Relaxed point defects in Bi3Zn2Ta3O14 (R-3m)

Each is one defect in a periodic cell, named by the atoms that it adds and removes. Nearby atoms may have rearranged, and its site needn't be the most stable one. Unless it was free, the lattice is the bulk crystal's, which may come from another functional.

Zn in place of one O atom (Bi12O55Ta12Zn9, charge +2), loosely relaxed in r2SCAN:
88
Lattice="0 8.6464 5.8194 7.488 -4.3232 5.8194 7.488 4.3232 -5.8194" pbc="T T T"
Zn 7.54 5.878 -4.692
Zn 7.492 8.573 -2.925
Bi 7.221 2.15 -2.812
Bi 9.571 5.223 -2.637
Bi 5.599 5.55 -2.581
O 5.329 3.021 -1.891
O 7.341 6.783 -1.855
O 9.865 3.149 -1.827
O 7.496 2.802 -0.349
O 5.979 5.178 -0.319
O 8.914 5.159 -0.338
O 12.413 1.474 -0.109
O 2.41 1.498 -0.041
Zn 7.59 12.451 -0.012
Ta 5.64 3.237 0.07
Ta 9.354 3.216 0.051
Zn 3.683 6.112 0.083
Zn 11.465 6.112 0.072
Ta 7.499 6.487 0.101
O 7.483 10.428 0.212
O 9.714 1.332 0.349
O 3.765 3.92 0.34
O 5.171 1.362 0.359
O 11.229 3.963 0.422
O 8.832 7.889 0.352
O 6.042 7.839 0.456
O 7.561 -0.043 1.848
O 13.54 3 1.751
O 1.355 3.105 1.788
O 11.231 -0.217 1.905
O 3.673 -0.127 1.905
O 7.432 6.07 1.942
O 11.137 6.499 1.913
O 9.586 9.885 1.938
O 5.864 3.417 1.969
O 9.165 3.446 1.98
O 3.808 6.367 1.961
O 5.525 9.865 1.971
Bi 5.625 0.935 2.669
Bi 9.372 1.033 2.793
Bi 5.54 7.684 2.783
Zn 11.266 -2.13 2.882
Bi 9.407 7.75 2.861
Zn 7.511 4.325 2.982
Bi 10.974 4.408 2.989
Bi 7.687 -2.182 3.064
Bi 4.012 4.314 3.116
O 5.409 -1.049 3.754
O 9.529 -1.026 3.815
O 11.15 8.787 3.778
O 3.887 8.913 3.793
O 7.53 2.394 3.904
O 13.386 5.069 3.878
O 1.63 5.224 3.862
O 9.168 5.224 3.927
O 7.43 8.86 3.94
O 3.764 2.01 4.003
O 11.288 2.164 4.035
O 5.861 5.112 3.979
O 7.473 -1.499 5.313
O 9.655 7.421 5.447
O 3.74 4.908 5.462
O 12.627 7.298 5.517
O 2.253 7.368 5.507
O 9.04 0.993 5.636
O 11.223 4.95 5.561
O 5.117 7.336 5.581
Ta 5.522 -1.007 5.711
O 5.958 0.929 5.655
Ta 13.129 5.366 5.691
Ta 3.674 8.717 5.684
Ta 9.43 -0.915 5.81
Ta 7.441 2.228 5.799
Ta 1.892 5.407 5.821
Zn 7.793 8.362 5.774
Ta 11.249 8.618 5.812
Ta 9.363 5.445 5.906
Ta 5.631 5.528 5.887
O 7.477 6.105 6.097
O 6.06 3.551 6.273
O 8.799 3.622 6.272
O 7.524 1.806 7.769
O 5.3 5.502 7.813
O 9.651 5.747 7.775
Bi 5.554 3.395 8.627
Bi 9.177 2.939 8.679
Zn 3.752 6.483 8.72
O 7.5 4.216 9.675

Zn in place of one O atom (Bi12O55Ta12Zn9, charge +4), loosely relaxed in r2SCAN:
88
Lattice="0 8.6464 5.8194 7.488 -4.3232 5.8194 7.488 4.3232 -5.8194" pbc="T T T"
O 7.606 4.246 -3.855
Bi 7.727 2.22 -2.873
Bi 5.659 5.582 -2.819
O 5.364 2.987 -2.025
O 9.599 3.255 -2.034
O 7.34 6.921 -1.897
O 6.078 5.172 -0.361
O 8.95 5.251 -0.44
O 7.525 2.779 -0.332
Ta 5.637 3.23 -0.155
Ta 9.372 3.34 -0.001
Zn 3.698 6.056 0.006
Ta 7.524 6.53 -0.046
Ta 11.225 0.009 0.084
O 9.97 1.493 0.119
Ta 1.884 3.298 0.091
Ta 9.368 9.728 0.098
O 12.778 1.281 0.188
O 2.398 1.448 0.175
O 3.753 3.919 0.15
O 5.223 1.34 0.306
O 11.253 3.952 0.256
O 8.926 7.86 0.391
O 6.173 7.95 0.513
O 7.451 10.305 0.645
O 11.282 6.398 1.719
O 3.711 -0.16 1.816
O 3.794 6.526 1.841
O 7.55 -0.152 1.912
O 13.269 3.315 1.902
O 5.719 3.375 1.88
O 1.583 3.511 1.917
O 9.127 3.561 1.894
O 7.537 6.076 1.952
Zn 3.528 8.437 1.994
O 9.686 9.95 2.011
O 11.172 -0.04 2.055
Bi 5.634 1.037 2.631
Bi 11.183 4.325 2.744
Zn 3.753 -1.958 2.816
Bi 1.974 0.994 2.813
Zn 7.394 4.191 2.75
Zn 14.876 4.272 2.774
Bi 9.485 7.514 2.805
Bi 7.644 -2.125 3.039
Zn 11.084 -1.855 3.031
Bi 9.402 1.075 3.006
Bi 3.945 4.25 2.964
Bi 5.989 7.246 3.012
O 3.962 9.17 3.749
O 5.309 -1.202 3.827
O 9.449 -1.058 3.821
O 3.886 2.148 3.825
O 7.438 2.477 3.807
O 5.88 5.186 3.848
O 13.138 5.395 3.879
O 11.282 2.149 3.967
O 9.596 5.505 3.97
O 7.644 8.419 3.974
O 11.288 8.41 3.95
O 1.11 5.302 4.118
O 3.687 4.893 5.347
O 7.503 -1.546 5.426
O 9.008 0.955 5.435
O 2.37 7.306 5.412
O 5.158 7.307 5.408
O 6.065 0.845 5.529
Ta 3.766 8.693 5.609
Ta 5.637 -1.09 5.719
Zn 4.034 1.765 5.675
Ta 7.499 2.207 5.702
Ta 13.186 5.415 5.707
Ta 5.541 5.42 5.869
Ta 9.306 5.477 5.877
O 9.693 7.438 5.868
Zn 7.738 8.271 5.857
Zn 14.461 8.491 5.974
O 6.047 3.544 6.102
O 8.831 3.621 6.063
O 11.339 4.967 6.087
O 7.443 6.026 6.063
O 12.711 7.268 6.073
O 7.429 1.822 7.696
O 5.142 5.509 7.716
O 9.552 5.589 7.865
Bi 5.487 3.318 8.494
Bi 8.852 2.868 8.995
O 7.307 4.076 9.909

Zn in place of one O atom (Bi12O55Ta12Zn9, charge -2), loosely relaxed in r2SCAN:
88
Lattice="0 8.6464 5.8194 7.488 -4.3232 5.8194 7.488 4.3232 -5.8194" pbc="T T T"
Bi 8.569 4.84 -3.33
Bi 7.658 2.09 -2.779
Bi 5.561 5.288 -2.529
O 9.643 2.623 -1.776
O 7.112 7.012 -1.759
O 5.092 3.061 -1.719
O 8.759 5.052 -0.367
O 7.446 2.645 -0.336
O 6.069 5.116 -0.245
Ta 3.825 0.037 0.049
O 12.588 1.472 -0.009
Ta 9.323 3.248 0.014
Ta 1.955 3.318 0.045
Ta 7.539 6.505 -0.001
Ta 11.267 0.045 0.079
O 2.47 1.439 0.111
Ta 5.642 3.223 0.073
Ta 5.631 9.767 0.12
O 11.133 3.973 0.238
O 7.526 10.301 0.152
O 9.082 7.68 0.264
O 5.185 1.339 0.511
O 9.852 1.326 0.511
O 3.747 3.84 0.529
O 6.156 7.935 0.527
Zn 14.385 1.325 0.736
O 3.57 -0.597 1.761
O 1.296 3.449 1.752
O 13.193 3.352 1.809
O 11.466 6.613 1.814
O 11.469 -0.324 1.906
O 9.013 3.334 1.924
O 7.416 6.182 1.949
O 3.913 6.585 1.888
O 9.432 9.708 1.9
O 5.279 10.12 1.901
O 7.604 0.005 1.963
O 5.838 3.421 2.046
Bi 11.447 4.34 2.818
Bi 9.311 1.268 2.945
Bi 3.872 4.333 2.897
Zn 14.87 4.295 2.884
Zn 7.493 4.356 2.931
Bi 9.471 7.647 2.851
Zn 11.195 10.723 2.889
Zn 11.178 -2.16 2.953
Bi 5.65 1.254 2.956
Bi 5.786 7.447 2.951
Bi 2.065 7.748 2.961
Bi 7.693 -2.113 3.055
Bi 13.122 7.555 3.091
O 9.525 -1.176 3.827
O 5.216 -1.089 3.773
O 7.511 2.375 3.827
O 5.76 5.36 3.848
O 3.744 8.848 3.847
O 11.145 8.752 3.849
O 3.968 2.354 3.944
O 1.551 5.067 3.87
O 13.173 5.285 3.857
O 11.132 2.482 4.039
O 9.019 5.219 3.975
O 7.752 8.387 4.093
O 7.406 -1.5 5.356
O 8.988 0.904 5.43
O 6.026 0.97 5.4
O 2.377 7.213 5.358
O 12.721 7.359 5.417
O 3.795 4.802 5.498
O 5.291 7.372 5.49
Ta 5.456 -0.833 5.617
O 11.239 4.83 5.636
Ta 1.932 5.296 5.678
O 9.852 7.295 5.692
Zn 3.897 2.515 5.789
Ta 9.389 5.429 5.797
Zn 0.506 7.968 5.845
Ta 7.58 2.201 5.885
Zn 11.131 2.617 5.893
Ta 5.672 5.493 5.912
Zn 7.764 8.31 5.945
O 6.247 3.629 5.968
O 9.015 3.484 6.207
O 7.522 6.063 6.204
O 7.339 1.784 7.695
O 5.237 5.485 7.738
O 9.527 5.495 7.857
O 7.681 4.304 9.836

Zn in place of one O atom (Bi12O55Ta12Zn9, charge -4), loosely relaxed in r2SCAN:
88
Lattice="0 8.6464 5.8194 7.488 -4.3232 5.8194 7.488 4.3232 -5.8194" pbc="T T T"
Zn 7.483 4.375 -5.566
Zn 7.473 6.639 -3.616
Bi 7.501 2.646 -3.315
Bi 5.673 4.815 -2.996
Bi 9.306 4.818 -2.984
O 10.077 2.877 -1.66
O 7.494 7.341 -1.694
O 4.897 2.859 -1.649
O 6.166 5.051 -0.404
O 8.833 5.055 -0.41
O 7.491 2.625 -0.254
Ta 7.491 6.474 -0.054
Ta 3.792 -0.009 0.032
Zn 7.352 -0.014 0.033
Ta 11.172 -0.017 0.027
Ta 5.643 3.194 0.008
Ta 9.338 3.196 0.008
Ta 13.025 3.249 -0.011
Ta 1.966 3.289 0.007
Ta 5.58 9.649 -0.002
Ta 9.407 9.62 0.028
O 7.496 9.964 0.109
O 2.433 1.382 0.341
O 5.258 1.248 0.434
O 9.758 1.263 0.436
O 12.569 1.359 0.352
O 5.96 7.725 0.417
O 9.085 7.695 0.378
O 3.751 3.841 0.495
O 11.241 3.836 0.484
O 11.17 -0.561 1.833
O 3.78 -0.527 1.849
O 1.381 3.62 1.789
O 13.537 3.617 1.808
O 5.145 9.826 1.824
O 9.84 9.885 1.807
O 7.468 -0.034 1.898
O 7.504 6.271 1.927
O 3.649 6.604 1.873
O 11.325 6.585 1.904
O 5.824 3.345 1.987
O 9.155 3.347 1.981
Bi 5.618 7.617 2.832
Bi 9.326 1.2 2.944
Bi 3.846 4.319 2.916
Zn 7.494 4.337 2.891
Bi 11.237 4.318 2.87
Bi 9.239 7.491 2.95
Bi 5.654 1.176 2.967
Bi 7.511 -2.133 3.137
Bi 1.917 7.557 3.147
Bi 13.021 7.613 3.102
O 5.79 5.307 3.743
O 9.172 5.32 3.74
O 7.492 2.367 3.752
O 1.762 5.378 3.819
O 13.226 5.352 3.819
O 5.459 -1.282 3.867
O 9.503 -1.284 3.879
O 3.708 8.84 3.868
O 11.319 8.865 3.878
O 3.981 2.333 4.01
O 11.011 2.318 3.97
O 7.455 8.404 4.014
O 6.089 0.81 5.363
O 8.946 0.848 5.375
O 3.794 4.741 5.408
O 11.2 4.73 5.412
O 2.348 7.269 5.442
O 9.803 7.272 5.377
O 7.487 -1.679 5.465
O 5.202 7.291 5.459
O 12.649 7.264 5.464
Ta 7.472 2.135 5.806
Zn 10.935 2.511 5.832
Ta 5.648 5.419 5.772
Ta 9.356 5.398 5.786
Zn 3.84 2.565 5.864
O 6.089 3.49 5.885
O 8.913 3.483 5.856
O 7.499 5.924 5.921
O 7.504 2.033 7.697
O 5.429 5.447 7.675
O 9.539 5.495 7.672
Zn 3.883 6.356 8.696
Zn 11.096 6.353 8.702
Zn 7.499 0.415 8.861
O 7.493 4.392 9.974

Zn in place of one O atom (Bi12O55Ta12Zn9, charge +3, atomic moments summing to 0.6 μB), loosely relaxed in r2SCAN:
88
Lattice="0 8.6464 5.8194 7.488 -4.3232 5.8194 7.488 4.3232 -5.8194" pbc="T T T"
Zn 3.774 2.189 -2.925
Bi 7.219 2.127 -2.841
Bi 9.583 5.161 -2.61
Bi 5.651 5.519 -2.648
O 5.358 2.993 -1.902
O 9.915 3.16 -1.771
O 7.34 6.795 -1.844
O 7.506 2.785 -0.313
O 8.912 5.148 -0.312
O 5.979 5.166 -0.336
Zn 7.537 12.321 -0.198
Ta 3.581 0.088 -0.099
O 12.399 1.461 -0.144
Ta 9.389 9.729 0.047
O 2.224 1.445 0.068
Ta 5.646 3.203 0.06
Ta 9.368 3.184 0.107
Zn 11.442 6.089 0.091
Zn 4.188 6.241 0.116
Ta 7.515 6.469 0.092
O 9.694 1.306 0.337
O 3.781 3.946 0.299
O 7.458 10.401 0.275
O 5.099 1.369 0.367
O 5.899 7.744 0.438
O 8.753 7.921 0.359
O 11.245 3.923 0.489
Zn 0.224 1.649 1.058
O 13.625 2.917 1.701
O 1.42 3.211 1.78
O 11.273 -0.17 1.92
O 3.648 -0.141 1.926
O 7.58 0.011 1.899
O 11.104 6.483 1.923
O 9.612 9.918 1.949
O 5.837 3.428 1.955
O 9.174 3.432 2.026
O 7.401 6.102 1.952
O 3.809 6.358 1.992
O 5.531 9.805 1.987
Bi 5.645 0.962 2.682
Bi 9.386 1.061 2.942
Zn 0.047 4.249 2.912
Bi 5.527 7.68 2.89
Bi 9.379 7.673 2.926
Bi 7.693 -2.153 3.046
Zn 7.468 4.346 2.974
Bi 10.989 4.426 2.995
Bi 3.958 4.317 3.127
O 5.43 -1.051 3.74
O 9.617 -1.1 3.815
O 11.162 8.73 3.778
O 3.84 8.945 3.839
O 7.454 2.435 3.87
O 13.438 5.05 3.899
O 1.659 5.274 3.867
O 9.166 5.312 3.876
O 3.708 1.964 4.022
O 11.398 2.13 4.023
O 5.821 5.145 3.977
O 7.425 8.892 3.98
O 7.48 -1.493 5.265
O 8.928 0.956 5.435
O 9.647 7.439 5.441
O 3.719 4.864 5.48
O 11.205 4.982 5.493
O 2.168 7.383 5.524
O 5.907 0.925 5.638
O 5.008 7.324 5.593
O 12.676 7.295 5.565
Ta 5.529 -1.027 5.686
Ta 13.1 5.307 5.703
Ta 9.471 -0.836 5.786
Ta 7.379 2.245 5.774
Zn 7.931 8.572 5.827
Ta 11.268 8.59 5.832
Ta 9.312 5.448 5.885
Ta 5.607 5.551 5.886
O 7.452 6.104 6.098
O 8.776 3.617 6.192
O 6.01 3.548 6.265
O 7.586 1.754 7.694
O 9.688 5.743 7.716
O 5.289 5.504 7.819
Bi 9.2 2.915 8.606
Bi 5.503 3.427 8.614
Zn 3.751 6.479 8.724
O 7.473 4.254 9.621

Zn in place of one O atom (Bi12O55Ta12Zn9, charge -1, atomic moments summing to 0.7 μB), loosely relaxed in r2SCAN:
88
Lattice="0 8.6464 5.8194 7.488 -4.3232 5.8194 7.488 4.3232 -5.8194" pbc="T T T"
Bi 8.792 4.898 -3.25
Bi 7.68 2.121 -2.772
Bi 5.53 5.287 -2.514
O 9.647 2.632 -1.762
O 7.175 6.929 -1.815
O 5.097 3.084 -1.734
O 8.775 5.043 -0.369
O 7.439 2.65 -0.33
O 6.05 5.121 -0.279
Ta 3.793 0.039 0.034
O 12.632 1.458 0.039
Ta 9.326 3.237 0.043
Ta 1.953 3.34 0.031
Ta 7.551 6.495 -0.015
Ta 11.292 0.052 0.081
O 2.428 1.446 0.109
Ta 5.632 3.216 0.075
Ta 5.623 9.759 0.119
O 7.516 10.329 0.211
O 11.14 3.947 0.277
O 9.072 7.684 0.281
O 5.143 1.349 0.504
O 9.836 1.308 0.508
O 3.74 3.847 0.523
O 6.178 7.932 0.481
Zn 14.479 1.373 0.79
O 1.27 3.447 1.73
O 3.392 -0.512 1.793
O 13.224 3.387 1.806
O 11.487 6.538 1.835
O 11.433 -0.274 1.936
O 9.004 3.325 1.936
O 7.381 6.163 1.929
O 3.919 6.598 1.872
O 9.441 9.723 1.916
O 5.202 10.084 1.883
O 7.615 0.01 1.956
O 5.823 3.44 2.046
Bi 11.489 4.343 2.813
Bi 9.289 1.217 2.903
Zn 14.873 4.302 2.888
Bi 3.867 4.361 2.909
Zn 7.487 4.352 2.929
Bi 5.783 7.443 2.909
Bi 2.056 7.734 2.941
Bi 9.478 7.657 2.878
Zn 11.186 10.733 2.878
Bi 7.684 -2.136 3.04
Zn 11.162 -2.145 2.951
Bi 5.644 1.276 2.984
Bi 13.149 7.542 3.08
O 9.516 -1.174 3.81
O 5.168 -1.081 3.766
O 7.487 2.376 3.823
O 1.524 5.062 3.887
O 13.215 5.29 3.852
O 5.733 5.39 3.861
O 11.141 8.774 3.867
O 3.714 8.856 3.867
O 11.341 2.321 4.01
O 3.972 2.371 3.963
O 8.98 5.234 3.97
O 7.755 8.395 4.086
O 7.402 -1.493 5.33
O 8.994 0.917 5.416
O 6.027 0.959 5.398
O 2.344 7.223 5.367
O 12.721 7.355 5.424
O 3.784 4.808 5.51
Ta 5.462 -0.852 5.605
O 11.243 4.787 5.553
O 5.247 7.378 5.567
Ta 1.922 5.298 5.689
O 9.881 7.281 5.696
Zn 3.918 2.5 5.815
Ta 9.399 5.422 5.774
Zn 0.474 7.981 5.83
Ta 7.577 2.206 5.876
Zn 11.143 2.572 5.861
Ta 5.672 5.497 5.924
Zn 7.784 8.307 5.938
O 6.234 3.628 5.975
O 9.034 3.472 6.174
O 7.522 6.064 6.197
O 7.346 1.817 7.697
O 5.225 5.492 7.747
O 9.518 5.477 7.843
O 7.672 4.302 9.816

Zn in place of one Ta atom (Bi12O56Ta11Zn9, charge -3), loosely relaxed in r2SCAN:
88
Lattice="0 8.6464 5.8194 7.488 -4.3232 5.8194 7.488 4.3232 -5.8194" pbc="T T T"
O 7.308 4.213 -3.99
O 5.523 3.111 -1.987
O 9.775 3.114 -1.9
O 7.625 6.884 -1.877
O 6.125 5.111 -0.398
O 7.559 2.696 -0.336
O 8.977 5.158 -0.221
Ta 9.368 3.238 -0.092
Ta 7.396 6.478 -0.06
Zn 0.435 0.014 -0.014
Zn 3.676 0.002 -0.002
Zn 10.639 6.476 -0.018
Ta 5.625 3.197 0.101
Ta 13.125 3.249 0.086
Ta 9.381 9.763 0.086
O 5.273 1.335 0.269
O 9.876 1.352 0.335
O 2.016 1.282 0.419
O 12.663 1.377 0.372
O 3.793 3.746 0.384
O 11.279 3.837 0.402
O 6.056 7.784 0.389
O 8.98 7.828 0.358
O 7.497 10.149 0.487
O 11.427 -0.374 1.905
O 7.257 -0.016 1.869
O 6.044 3.446 1.894
O 13.555 3.458 1.873
O 7.641 6.181 1.93
O 3.549 6.469 1.859
O 11.014 6.457 1.865
O 9.849 10.029 1.863
O 3.742 -0.085 2.011
O 9.248 3.347 2
O 1.78 3.388 1.955
O 5.436 9.815 2.013
Bi 1.913 1.073 2.734
Bi 13.028 0.833 2.825
Bi 11.139 4.324 2.836
Zn 3.82 -2.063 2.877
Bi 7.339 -2.105 2.882
Bi 5.465 0.967 2.915
Zn 0.108 4.322 2.911
Bi 3.569 4.321 2.864
Zn 7.562 4.319 2.907
Bi 9.202 7.355 2.878
Bi 5.467 7.676 2.925
Zn 3.82 10.704 2.929
Bi 7.339 10.735 2.881
Bi 9.209 1.287 2.97
Bi 13.03 7.798 2.988
Bi 1.905 7.566 3.079
O 5.431 -1.172 3.818
O 9.267 5.31 3.832
O 3.734 8.722 3.802
O 3.548 2.187 3.933
O 11.032 2.187 3.926
O 7.626 2.462 3.884
O 6.071 5.2 3.932
O 13.566 5.193 3.949
O 1.798 5.269 3.859
O 7.269 8.647 3.945
O 11.423 9.011 3.909
O 9.901 -1.363 3.97
O 7.503 -1.527 5.35
O 6.056 0.846 5.423
O 8.97 0.817 5.437
O 12.649 7.249 5.439
O 2.005 7.366 5.399
O 11.273 4.763 5.509
O 3.79 4.891 5.486
O 5.276 7.303 5.532
O 9.872 7.286 5.486
Ta 9.38 -1.108 5.724
Ta 5.62 5.435 5.713
Ta 13.108 5.377 5.724
Zn 10.725 2.331 5.809
Zn 6.807 8.647 5.816
Ta 11.204 8.644 5.816
Ta 7.4 2.154 5.874
Ta 9.37 5.404 5.91
O 8.968 3.486 6.027
O 6.127 3.527 6.225
O 7.554 5.943 6.195
O 7.617 1.761 7.696
O 9.732 5.551 7.738
O 5.511 5.54 7.812
O 7.31 4.415 9.782

Zn in place of one Ta atom (Bi12O56Ta11Zn9, charge -2, atomic moments summing to 0.9 μB), loosely relaxed in r2SCAN:
88
Lattice="0 8.6464 5.8194 7.488 -4.3232 5.8194 7.488 4.3232 -5.8194" pbc="T T T"
O 7.323 4.229 -3.984
O 5.517 3.112 -1.988
O 9.793 3.16 -1.905
O 7.641 6.859 -1.882
O 6.121 5.11 -0.387
O 7.561 2.69 -0.345
O 8.974 5.161 -0.199
Ta 9.373 3.244 -0.093
Ta 7.395 6.478 -0.053
Zn 0.447 0.015 -0.012
Zn 3.684 0.001 -0.002
Zn 10.643 6.48 -0.014
Ta 5.629 3.196 0.098
Ta 13.125 3.242 0.092
Ta 9.381 9.761 0.097
O 5.257 1.325 0.276
O 9.88 1.357 0.324
O 2.061 1.275 0.42
O 12.667 1.372 0.369
O 3.793 3.735 0.383
O 11.283 3.829 0.413
O 6.061 7.79 0.392
O 8.978 7.832 0.357
O 7.497 10.17 0.493
O 11.422 -0.373 1.905
O 7.253 -0.009 1.871
O 1.764 3.392 1.949
O 6.044 3.436 1.895
O 13.564 3.458 1.871
O 7.62 6.202 1.941
O 3.547 6.464 1.857
O 11.014 6.463 1.87
O 9.844 10.034 1.875
O 3.749 -0.137 1.957
O 9.242 3.348 1.998
O 5.421 9.807 2.019
Bi 1.88 1.105 2.749
Bi 13.022 0.834 2.834
Bi 11.135 4.329 2.842
Zn 3.816 -2.082 2.89
Bi 7.337 -2.104 2.877
Bi 5.49 0.982 2.931
Zn 0.107 4.321 2.912
Bi 3.56 4.328 2.857
Zn 7.558 4.319 2.908
Bi 9.206 7.356 2.891
Bi 5.479 7.661 2.922
Zn 3.814 10.713 2.921
Bi 7.333 10.744 2.881
Bi 9.21 1.282 2.954
Bi 13.022 7.791 2.987
Bi 1.879 7.533 3.076
O 5.411 -1.166 3.811
O 9.255 5.31 3.831
O 3.545 2.178 3.933
O 11.03 2.184 3.92
O 7.608 2.442 3.872
O 6.074 5.215 3.934
O 1.786 5.269 3.866
O 7.26 8.635 3.943
O 3.738 8.771 3.857
O 11.422 9.015 3.907
O 9.89 -1.359 3.955
O 13.578 5.19 3.952
O 7.507 -1.554 5.35
O 6.069 0.836 5.414
O 8.974 0.814 5.442
O 12.651 7.252 5.437
O 2.035 7.372 5.399
O 11.274 4.772 5.492
O 3.79 4.897 5.491
O 5.251 7.312 5.52
O 9.875 7.286 5.49
Ta 9.381 -1.102 5.711
Ta 5.62 5.431 5.717
Ta 13.107 5.382 5.721
Zn 10.727 2.329 5.805
Zn 6.805 8.646 5.817
Ta 11.208 8.644 5.815
Ta 7.405 2.153 5.87
Ta 9.374 5.405 5.909
O 8.964 3.486 6.008
O 6.123 3.525 6.208
O 7.553 5.955 6.202
O 7.628 1.782 7.701
O 9.748 5.517 7.739
O 5.512 5.535 7.812
O 7.328 4.396 9.776

Zn in place of one Bi atom (Bi11O56Ta12Zn9, charge -1), loosely relaxed in r2SCAN:
88
Lattice="0 8.6464 5.8194 7.488 -4.3232 5.8194 7.488 4.3232 -5.8194" pbc="T T T"
O 7.407 4.533 -4.008
Zn 11.216 2.175 -2.91
O 9.53 3.006 -1.964
O 7.442 6.669 -1.95
O 5.304 3.07 -1.9
O 7.478 2.564 -0.33
O 8.904 5.148 -0.339
O 6.09 5.066 -0.185
Zn 14.601 0.223 -0.067
Ta 5.61 3.174 -0.066
Zn 7.727 0.432 -0.025
Ta 1.921 3.344 0.014
Ta 9.367 3.325 -0.042
Zn 11.371 5.947 0.036
Ta 7.394 6.475 0.018
O 11.22 3.775 0.154
O 9.769 1.32 0.283
O 12.707 1.298 0.348
O 5.979 7.762 0.333
O 8.864 7.788 0.293
O 7.515 10.245 0.331
O 2.291 1.342 0.37
O 5.171 1.277 0.41
O 3.748 3.749 0.359
O 3.773 -0.328 1.915
O 11.301 -0.277 1.908
O 7.586 0.108 1.856
O 1.473 3.297 1.932
O 8.977 3.318 1.873
O 13.278 3.314 1.92
O 7.583 6.112 1.932
O 3.718 6.66 1.875
O 5.382 9.802 1.934
O 9.625 9.944 1.885
O 5.807 3.277 2
O 11.165 6.028 1.966
Bi 5.523 0.918 2.681
Bi 13.028 1.175 2.778
Bi 1.698 1.28 2.803
Zn 11.273 -2.102 2.895
Bi 7.824 -2.039 2.863
Zn 7.45 4.26 2.895
Zn 11.783 4.339 2.889
Zn 14.929 4.278 2.916
Bi 9.306 7.085 2.887
Bi 1.727 7.248 2.923
Bi 5.444 7.855 2.936
Bi 7.749 10.715 2.857
Bi 9.33 1.495 3.006
Bi 4.057 4.212 3.05
O 9.621 -1.282 3.927
O 5.352 -1.226 3.851
O 11.22 2.603 3.853
O 5.882 5.11 3.913
O 13.354 5.086 3.935
O 1.567 5.254 3.872
O 7.596 8.732 3.907
O 3.833 9.023 3.912
O 11.36 9.01 3.928
O 3.809 2.156 3.986
O 7.595 2.469 3.955
O 8.97 5.232 3.957
O 3.767 4.827 5.43
O 9.849 7.249 5.411
O 2.311 7.265 5.423
O 7.494 -1.653 5.451
O 8.877 0.833 5.542
O 5.122 7.3 5.458
O 12.704 7.338 5.486
O 5.985 0.827 5.622
O 11.241 4.837 5.649
Ta 5.661 -1.143 5.72
Zn 11.38 2.72 5.792
Ta 1.938 5.285 5.809
Ta 5.675 5.514 5.823
Ta 13.17 5.498 5.778
Ta 3.604 8.627 5.807
Ta 11.115 8.616 5.836
Ta 7.38 2.167 5.876
Ta 9.387 5.311 5.855
O 6.065 3.518 6.199
O 8.899 3.481 6.236
O 7.501 5.971 6.219
O 5.235 5.488 7.708
O 7.53 1.818 7.789
O 9.617 5.716 7.756
Bi 5.464 3.539 8.721
O 7.317 4.381 9.692

Ta in place of one O atom (Bi12O55Ta13Zn8, charge +1), loosely relaxed in r2SCAN:
88
Lattice="0 8.6464 5.8194 7.488 -4.3232 5.8194 7.488 4.3232 -5.8194" pbc="T T T"
Ta 7.819 6.104 -4.051
Bi 7.482 2.162 -2.8
Bi 5.378 4.985 -2.788
Bi 10.023 4.934 -2.436
O 7.624 6.727 -2.041
O 5.319 2.836 -1.882
O 9.771 2.782 -1.754
O 6.11 5.014 -0.456
O 7.496 2.573 -0.268
O 8.893 4.993 -0.338
O 12.4 1.345 -0.21
Ta 13.025 3.212 -0.068
Ta 7.453 6.448 -0.106
Ta 5.642 3.177 0.035
Ta 9.314 9.77 -0.009
O 7.462 10.427 -0.033
Ta 3.655 0.016 0.067
Zn 7.88 0.077 0.056
Ta 9.339 3.138 0.125
O 5.931 7.686 0.125
Zn 7.432 12.669 0.054
O 8.765 7.894 0.212
O 3.782 3.815 0.342
O 9.741 1.207 0.486
O 5.051 1.331 0.508
O 2.275 1.377 0.456
O 11.227 3.674 0.498
O 11.517 -0.682 1.655
O 3.654 -0.738 1.79
O 13.544 2.707 1.786
O 7.491 6.08 1.791
O 11.026 6.571 1.807
O 7.43 0.075 1.908
O 1.507 3.396 1.872
O 5.954 3.384 1.937
O 3.753 6.779 1.929
O 5.698 9.715 1.854
O 9.322 9.91 1.921
O 9.096 3.325 2.061
Bi 5.752 1.188 2.847
Bi 3.834 4.41 2.787
Bi 9.258 7.466 2.779
Zn 11.14 10.518 2.832
Zn 3.754 10.693 2.841
Zn 7.465 4.382 2.921
Bi 11.055 4.356 2.934
Bi 13.013 7.639 2.932
Bi 1.86 7.595 2.992
Bi 5.56 7.765 3.017
Bi 9.309 1.247 3.111
Zn 0.217 4.466 3.066
O 11.074 8.669 3.68
O 9.731 -1.251 3.844
O 5.622 -1.08 3.832
O 13.43 4.999 3.78
O 1.909 5.277 3.829
O 9.178 5.317 3.818
O 7.435 2.302 3.895
O 3.843 8.934 3.892
O 3.855 2.65 3.994
O 5.831 5.156 3.956
O 7.415 8.86 4.024
O 10.829 2.533 4.126
O 12.572 7.19 5.199
O 5.113 7.303 5.445
O 2.216 7.379 5.356
O 8.863 0.81 5.454
O 11.213 4.906 5.511
O 9.554 7.375 5.464
O 7.545 -1.714 5.589
Ta 13.141 5.35 5.641
Ta 9.471 -1.002 5.664
Ta 11.166 8.563 5.728
O 6.013 0.779 5.784
Zn 3.932 2.695 5.848
Ta 5.595 5.49 5.817
Ta 7.403 2.158 5.944
Zn 11.358 2.696 5.897
O 3.719 4.906 5.851
Ta 9.304 5.431 5.864
O 8.758 3.577 6.015
O 5.965 3.464 6.17
O 7.442 5.98 6.225
O 9.688 5.483 7.719
O 7.65 1.888 7.808
O 5.448 5.507 7.886
Bi 7.351 6.452 8.733
O 7.358 4.322 9.691
